Relaxed surfaces of Sc2Hf2HgN3 (P63/mmc)

Miller indices refer to the conventional cell with roughly a = 3.2 Å, c = 24.1 Å. A slab's termination, or an adsorbate's site, needn't be the most stable one. Unless it was free, the lattice is the bulk crystal's, which may come from another functional.

A (10-10) slab (16 Hf, 8 Hg, 24 N and 16 Sc atoms), relaxed in LDA with the first 40 atoms held:
64
Lattice="3.1742 0 0 0 24.4001 0 0 0 30.5773" pbc="T T F"
Sc 1.587 1.237 12.082
Sc 1.587 10.963 12.082
N 1.587 14.796 12.082
N 1.587 21.804 12.082
N 0 2.596 12.998
N 0 9.604 12.998
Sc 0 13.437 12.998
Hg 0 18.3 12.998
Sc 0 23.163 12.998
N 1.587 0 13.914
Hf 1.587 3.747 13.914
Hf 1.587 8.453 13.914
N 1.587 12.2 13.914
Hf 1.587 15.947 13.914
Hf 1.587 20.653 13.914
Sc 0 1.237 14.83
Hg 0 6.1 14.83
Sc 0 10.963 14.83
N 0 14.796 14.83
N 0 21.804 14.83
N 1.587 2.596 15.747
N 1.587 9.604 15.747
Sc 1.587 13.437 15.747
Hg 1.587 18.3 15.747
Sc 1.587 23.163 15.747
N 0 0 16.663
Hf 0 3.747 16.663
Hf 0 8.453 16.663
N 0 12.2 16.663
Hf 0 15.947 16.663
Hf 0 20.653 16.663
Sc 1.587 1.237 17.579
Hg 1.587 6.1 17.579
Sc 1.587 10.963 17.579
N 1.587 14.796 17.579
N 1.587 21.804 17.579
N 0 2.596 18.496
N 0 9.604 18.496
Sc 0 13.437 18.496
Sc 0 23.163 18.496
Hg 0 18.3 7.539
Hf 1.587 15.891 8.54
Hf 1.587 20.709 8.54
N 0 14.769 9.28
N 0 21.831 9.28
Hg 1.587 18.3 10.264
Sc 1.587 13.459 10.386
Sc 1.587 23.142 10.386
N 0 0.023 11.187
N 0 12.177 11.187
Hf 0 15.985 11.189
Hf 0 20.616 11.189
Hf 1.587 3.785 19.389
Hf 1.587 8.415 19.389
N 1.587 12.223 19.39
N 1.587 24.377 19.39
Sc 0 1.259 20.191
Sc 0 10.942 20.191
Hg 0 6.1 20.313
N 1.587 2.569 21.297
N 1.587 9.631 21.297
Hf 0 3.691 22.037
Hf 0 8.509 22.037
Hg 1.587 6.1 23.038

A (0001) slab (4 Hf, 2 Hg, 6 N and 4 Sc atoms), relaxed in LDA with the first 9 atoms held:
16
Lattice="3.1742 0 0 -1.5871 2.7489 0 0 0 37.0469" pbc="T T F"
Sc 0 1.833 12.484
N 1.587 0.916 13.843
Hf 0 0 14.994
Hg 0 1.833 17.347
Hf 0 0 19.7
N 1.587 0.916 20.851
Sc 0 1.833 22.21
N 0 0 23.447
Sc 1.587 0.916 24.684
Hf 0 0 7.506
N 0 1.833 8.671
Sc 1.587 0.916 10.009
N 0 0 11.263
N 0 1.833 26.038
Hf 0 0 27.209
Hg 1.587 0.916 29.504

A (10-11) slab (16 Hf, 8 Hg, 24 N and 16 Sc atoms), relaxed in LDA with the first 40 atoms held:
64
Lattice="3.1742 0 0 1.5871 24.5545 0 0 0 30.6712" pbc="T T F"
Hg 1.587 17.672 11.789
N 3.174 11.508 12.017
Sc 1.587 22.505 12.334
Hf 3.174 15.231 12.436
N 3.174 1.759 12.763
Sc 1.587 10.176 12.789
Hf 3.174 19.908 12.963
N 1.587 13.985 13.218
N 3.174 23.631 13.383
N 3.174 8.723 13.547
Hf 1.587 2.8 13.802
Sc 3.174 12.532 13.977
N 1.587 20.949 14.003
Hf 1.587 7.477 14.329
Sc 3.174 0.203 14.432
Hg 3.174 17.364 14.521
N 1.587 11.2 14.749
Hg 3.174 5.036 14.976
Sc 3.174 22.197 15.065
Hf 1.587 14.923 15.168
N 1.587 1.452 15.495
Sc 3.174 9.868 15.521
Hf 1.587 19.6 15.695
N 3.174 13.677 15.95
N 1.587 23.323 16.114
N 1.587 8.415 16.279
Hf 3.174 2.492 16.534
Sc 1.587 12.224 16.708
N 3.174 20.641 16.734
Hf 3.174 7.169 17.061
Sc 3.174 24.45 17.163
Hg 1.587 17.057 17.253
N 3.174 10.892 17.48
Hg 1.587 4.728 17.708
Sc 1.587 21.889 17.797
Hf 3.174 14.616 17.9
N 3.174 1.144 18.226
Sc 1.587 9.561 18.252
N 1.587 13.37 18.681
N 3.174 23.016 18.846
Hf 3.174 20.572 7.782
N 1.587 21.658 8.503
Hg 3.174 17.84 8.907
Hf 1.587 15.493 9.816
Sc 3.174 22.805 9.767
Hf 1.587 20.174 10.26
N 3.174 14.271 10.398
N 1.587 23.957 10.707
N 3.174 21.299 11.307
Sc 1.587 12.848 11.363
Sc 1.587 0.48 11.77
N 3.174 8.162 18.996
Hf 1.587 2.23 19.244
Sc 3.174 11.891 19.371
Hf 1.587 6.853 19.754
Sc 1.587 24.184 19.768
N 1.587 10.61 20.169
Hg 3.174 4.442 20.41
Sc 3.174 9.27 20.839
N 1.587 0.823 21.014
N 1.587 7.843 21.792
Hf 3.174 1.858 21.866
Hf 3.174 6.642 22.391
Hg 1.587 4.141 23.122

A (10-12) slab (16 Hf, 8 Hg, 24 N and 16 Sc atoms), relaxed in LDA with the first 38 atoms held:
64
Lattice="3.1742 0 0 0 25.0118 0 0 0 30.0557" pbc="T T F"
Hf 0 14.348 11.829
N 0 7.758 12.222
Sc 0 24.204 12.171
N 1.587 13.025 12.47
Sc 1.587 21.589 12.521
Hf 1.587 6.434 12.863
Hf 0 18.94 12.863
Sc 0 11.497 13.065
Hg 0 3.937 13.24
N 1.587 0.317 13.364
N 1.587 10.089 13.687
N 0 22.595 13.687
N 1.587 19.861 14.01
Hg 0 16.241 14.134
Sc 0 8.681 14.309
Hf 0 1.238 14.511
Hf 1.587 13.744 14.511
N 1.587 7.153 14.904
Sc 1.587 23.6 14.853
N 0 12.42 15.152
Sc 0 20.985 15.203
Hf 0 5.83 15.545
Hf 1.587 18.335 15.545
Sc 1.587 10.893 15.747
Hg 1.587 3.332 15.922
N 0 24.725 16.045
N 0 9.485 16.369
N 1.587 21.991 16.369
N 0 19.256 16.692
Hg 1.587 15.637 16.816
Sc 1.587 8.076 16.991
Hf 1.587 0.634 17.192
Hf 0 13.14 17.192
Sc 0 22.996 17.535
N 0 6.549 17.586
N 1.587 11.816 17.833
Sc 1.587 20.381 17.885
Hf 1.587 5.225 18.227
Hf 0 20.147 7.781
Hg 0 17.316 8.621
N 1.587 21.154 8.617
Hf 1.587 14.887 9.263
N 0 13.601 9.703
Sc 0 22.157 9.988
Hf 1.587 19.496 10.207
Sc 1.587 12.09 10.51
N 0 10.672 11.043
N 1.587 23.219 11.042
N 0 20.499 11.364
Hg 1.587 16.854 11.476
Sc 1.587 9.313 11.695
Sc 0 10.26 18.361
Hg 0 2.72 18.579
N 1.587 24.086 18.692
N 1.587 8.901 19.013
N 0 21.366 19.014
Sc 0 7.484 19.546
Hf 0 0.078 19.849
Sc 1.587 22.429 20.068
N 1.587 5.973 20.352
Hf 0 4.687 20.793
Hg 1.587 2.258 21.435
N 0 23.432 21.439
Hf 1.587 24.438 22.275
